Relaxed structures: Au4Ga3Sn3

The amount of Cd in Au4Ga3Sn3 was varied, by putting it in place of one Ga atom (site 1 of 3) in cells of 40 and 20 atoms. In each cell the atoms and the lattice relaxed.

Au4Ga3Sn3 (P3m1), relaxed in LDA (VASP):
{"group": "P3m1", "cell": {"a": 4.313, "c": 12.815}, "sites": [["Au", "1a", 0, 0, 0.7761], ["Au", "1a", 0, 0, 0.9992], ["Au", "1b", "1/3", "2/3", 0.2904], ["Au", "1b", "1/3", "2/3", 0.5104], ["Ga", "1a", 0, 0, 0.222], ["Ga", "1a", 0, 0, 0.5767], ["Ga", "1b", "1/3", "2/3", 0.7094], ["Sn", "1b", "1/3", "2/3", 0.08], ["Sn", "1c", "2/3", "1/3", 0.4033], ["Sn", "1c", "2/3", "1/3", 0.8805]]}

Au4Ga3Sn3 (P3m1), relaxed in r2SCAN+SOC (our DFT code):
{"group": "P3m1", "cell": {"a": 4.354, "c": 12.958}, "sites": [["Au", "1a", 0, 0, 0], ["Au", "1a", 0, 0, 0.776], ["Au", "1b", "1/3", "2/3", 0.29], ["Au", "1b", "1/3", "2/3", 0.5106], ["Ga", "1a", 0, 0, 0.2217], ["Ga", "1a", 0, 0, 0.5771], ["Ga", "1b", "1/3", "2/3", 0.709], ["Sn", "1b", "1/3", "2/3", 0.0803], ["Sn", "1c", "2/3", "1/3", 0.4033], ["Sn", "1c", "2/3", "1/3", 0.88]]}

Au4Ga3Sn3 (P3m1), relaxed in HSE06 (our DFT code):
{"group": "P3m1", "cell": {"a": 4.382, "c": 12.964}, "sites": [["Au", "1a", 0, 0, 0.7775], ["Au", "1a", 0, 0, 0.9999], ["Au", "1b", "1/3", "2/3", 0.29], ["Au", "1b", "1/3", "2/3", 0.5095], ["Ga", "1a", 0, 0, 0.2205], ["Ga", "1a", 0, 0, 0.5775], ["Ga", "1b", "1/3", "2/3", 0.7091], ["Sn", "1b", "1/3", "2/3", 0.08], ["Sn", "1c", "2/3", "1/3", 0.4032], ["Sn", "1c", "2/3", "1/3", 0.8808]]}

Cd substituting for Ga (site 1 of 3) in Au4Ga3Sn3 (P3m1), 8.33% Cd, relaxed in r2SCAN (our DFT code):
{"group": "P3m1", "cell": {"a": 8.742, "c": 13.049}, "sites": [["Au", "1a", 0, 0, 0.2924], ["Au", "1a", 0, 0, 0.5116], ["Au", "1b", "1/3", "2/3", 0.005], ["Au", "1b", "1/3", "2/3", 0.7833], ["Au", "3d", 0.0024, 0.5012, 0.2883], ["Au", "3d", 0.3315, 0.1657, 0.9995], ["Au", "3d", 0.3327, 0.1663, 0.7757], ["Au", "3d", 0.509, 0.0179, 0.5089], ["Cd", "1b", "1/3", "2/3", 0.5739], ["Ga", "1a", 0, 0, 0.7093], ["Ga", "1b", "1/3", "2/3", 0.221], ["Ga", "3d", 0.0013, 0.5007, 0.7089], ["Ga", "3d", 0.3314, 0.1657, 0.222], ["Ga", "3d", 0.3317, 0.1658, 0.5781], ["Sn", "1a", 0, 0, 0.0819], ["Sn", "1c", "2/3", "1/3", 0.3912], ["Sn", "1c", "2/3", "1/3", 0.877], ["Sn", "3d", 0.1664, 0.3327, 0.8814], ["Sn", "3d", 0.1681, 0.3361, 0.4061], ["Sn", "3d", 0.5012, 0.0024, 0.0796]]}

Cd substituting for Ga (site 1 of 3) in Au4Ga3Sn3 (P3m1), 8.33% Cd, relaxed in PBEsol (our DFT code):
{"group": "P3m1", "cell": {"a": 8.711, "c": 12.959}, "sites": [["Au", "1a", 0, 0, 0.2927], ["Au", "1a", 0, 0, 0.5106], ["Au", "1b", "1/3", "2/3", 0.0045], ["Au", "1b", "1/3", "2/3", 0.7841], ["Au", "3d", 0.0024, 0.5012, 0.2887], ["Au", "3d", 0.3315, 0.1657, 0.9989], ["Au", "3d", 0.3331, 0.1665, 0.7761], ["Au", "3d", 0.5082, 0.0165, 0.508], ["Cd", "1b", "1/3", "2/3", 0.5743], ["Ga", "1a", 0, 0, 0.7096], ["Ga", "1b", "1/3", "2/3", 0.2213], ["Ga", "3d", 0.0019, 0.5009, 0.709], ["Ga", "3d", 0.3316, 0.1658, 0.2227], ["Ga", "3d", 0.3318, 0.1659, 0.5773], ["Sn", "1a", 0, 0, 0.0814], ["Sn", "1c", "2/3", "1/3", 0.3925], ["Sn", "1c", "2/3", "1/3", 0.8785], ["Sn", "3d", 0.1662, 0.3325, 0.8821], ["Sn", "3d", 0.1682, 0.3365, 0.4056], ["Sn", "3d", 0.5014, 0.0027, 0.0791]]}

Cd substituting for Ga (site 1 of 3) in Au4Ga3Sn3 (P3m1), 8.33% Cd, relaxed in HSE06 (our DFT code):
{"group": "P3m1", "cell": {"a": 8.769, "c": 13.017}, "sites": [["Au", "1a", 0, 0, 0.2921], ["Au", "1a", 0, 0, 0.5099], ["Au", "1b", "1/3", "2/3", 0.0043], ["Au", "1b", "1/3", "2/3", 0.7847], ["Au", "3d", 0.002, 0.501, 0.2883], ["Au", "3d", 0.3317, 0.1659, 0.9995], ["Au", "3d", 0.3325, 0.1663, 0.7776], ["Au", "3d", 0.5089, 0.0178, 0.5074], ["Cd", "1b", "1/3", "2/3", 0.5745], ["Ga", "1a", 0, 0, 0.709], ["Ga", "1b", "1/3", "2/3", 0.2206], ["Ga", "3d", 0.0011, 0.5006, 0.7089], ["Ga", "3d", 0.3317, 0.1659, 0.2211], ["Ga", "3d", 0.3318, 0.1659, 0.5787], ["Sn", "1a", 0, 0, 0.0811], ["Sn", "1c", "2/3", "1/3", 0.3912], ["Sn", "1c", "2/3", "1/3", 0.8777], ["Sn", "3d", 0.1664, 0.3328, 0.8818], ["Sn", "3d", 0.168, 0.3361, 0.4066], ["Sn", "3d", 0.501, 0.0019, 0.0792]]}

Cd substituting for Ga (site 1 of 3) in Au4Ga3Sn3 (P3m1), 16.7% Cd, relaxed in r2SCAN (our DFT code):
20
Lattice="2.184 -3.7827 0 -4.3679 0 0 0 0 -26.3359" pbc="T T T"
Au 0 0 -26.279
Sn 0 -2.522 -24.731
Au 0 0 -23.356
Ga -2.184 -1.261 -22.5
Ga 0 0 -20.769
Au -2.184 -1.261 -19.915
Sn 0 -2.522 -18.516
Au -2.184 -1.261 -17.029
Ga 0 0 -16.127
Sn -2.184 -1.261 -14.289
Au 0 0 -13.257
Sn 0 -2.522 -11.641
Au 0 0 -10.362
Ga -2.184 -1.261 -9.326
Cd 0 0 -7.645
Au -2.184 -1.261 -6.57
Sn 0 -2.522 -5.249
Au -2.184 -1.261 -3.714
Ga 0 0 -2.891
Sn -2.184 -1.261 -0.99

Cd substituting for Ga (site 1 of 3) in Au4Ga3Sn3 (P3m1), 16.7% Cd, relaxed in PBEsol (our DFT code):
20
Lattice="2.1764 -3.7696 0 -4.3528 0 0 0 0 -26.1108" pbc="T T T"
Au 0 0 -26.051
Sn 0 -2.513 -24.534
Au 0 0 -23.166
Ga -2.176 -1.257 -22.312
Ga 0 0 -20.581
Au -2.176 -1.257 -19.731
Sn 0 -2.513 -18.349
Au -2.176 -1.257 -16.885
Ga 0 0 -15.991
Sn -2.176 -1.257 -14.155
Au 0 0 -13.131
Sn 0 -2.513 -11.549
Au 0 0 -10.278
Ga -2.176 -1.257 -9.242
Cd 0 0 -7.576
Au -2.176 -1.257 -6.513
Sn 0 -2.513 -5.213
Au -2.176 -1.257 -3.694
Ga 0 0 -2.874
Sn -2.176 -1.257 -0.98

Cd substituting for Ga (site 1 of 3) in Au4Ga3Sn3 (P3m1), 16.7% Cd, relaxed in LDA (VASP):
20
Lattice="2.1563 -3.7349 0 -4.3127 0 0 0 0 -25.9247" pbc="T T T"
Au 0 0 -25.86
Sn 0 -2.49 -24.355
Au 0 0 -22.998
Ga -2.156 -1.245 -22.147
Ga 0 0 -20.438
Au -2.156 -1.245 -19.59
Sn 0 -2.49 -18.22
Au -2.156 -1.245 -16.766
Ga 0 0 -15.877
Sn -2.156 -1.245 -14.059
Au 0 0 -13.039
Sn 0 -2.49 -11.466
Au 0 0 -10.211
Ga -2.156 -1.245 -9.172
Cd 0 0 -7.531
Au -2.156 -1.245 -6.464
Sn 0 -2.49 -5.176
Au -2.156 -1.245 -3.665
Ga 0 0 -2.853
Sn -2.156 -1.245 -0.973

Cd substituting for Ga (site 1 of 3) in Au4Ga3Sn3 (P3m1), 16.7% Cd, relaxed in r2SCAN+SOC (our DFT code):
20
Lattice="2.1797 -3.7753 0 -4.3594 0 0 0 0 -26.1947" pbc="T T T"
Au 0 0 -26.137
Sn 0 -2.517 -24.597
Au 0 0 -23.235
Ga -2.18 -1.258 -22.373
Ga 0 0 -20.657
Au -2.18 -1.258 -19.797
Sn 0 -2.517 -18.408
Au -2.18 -1.258 -16.936
Ga 0 0 -16.038
Sn -2.18 -1.258 -14.214
Au 0 0 -13.192
Sn 0 -2.517 -11.589
Au 0 0 -10.324
Ga -2.18 -1.258 -9.282
Cd 0 0 -7.613
Au -2.18 -1.258 -6.531
Sn 0 -2.517 -5.215
Au -2.18 -1.258 -3.692
Ga 0 0 -2.875
Sn -2.18 -1.258 -0.979

Cd substituting for Ga (site 1 of 3) in Au4Ga3Sn3 (P3m1), 16.7% Cd, relaxed in HSE06 (our DFT code):
20
Lattice="2.1919 -3.7965 0 -4.3839 0 0 0 0 -26.2576" pbc="T T T"
Au 0 0 -26.2
Sn 0 -2.531 -24.669
Au 0 0 -23.307
Ga -2.192 -1.266 -22.433
Ga 0 0 -20.707
Au -2.192 -1.266 -19.834
Sn 0 -2.531 -18.46
Au -2.192 -1.266 -16.976
Ga 0 0 -16.066
Sn -2.192 -1.266 -14.237
Au 0 0 -13.213
Sn 0 -2.531 -11.611
Au 0 0 -10.352
Ga -2.192 -1.266 -9.307
Cd 0 0 -7.625
Au -2.192 -1.266 -6.538
Sn 0 -2.531 -5.245
Au -2.192 -1.266 -3.704
Ga 0 0 -2.875
Sn -2.192 -1.266 -0.979
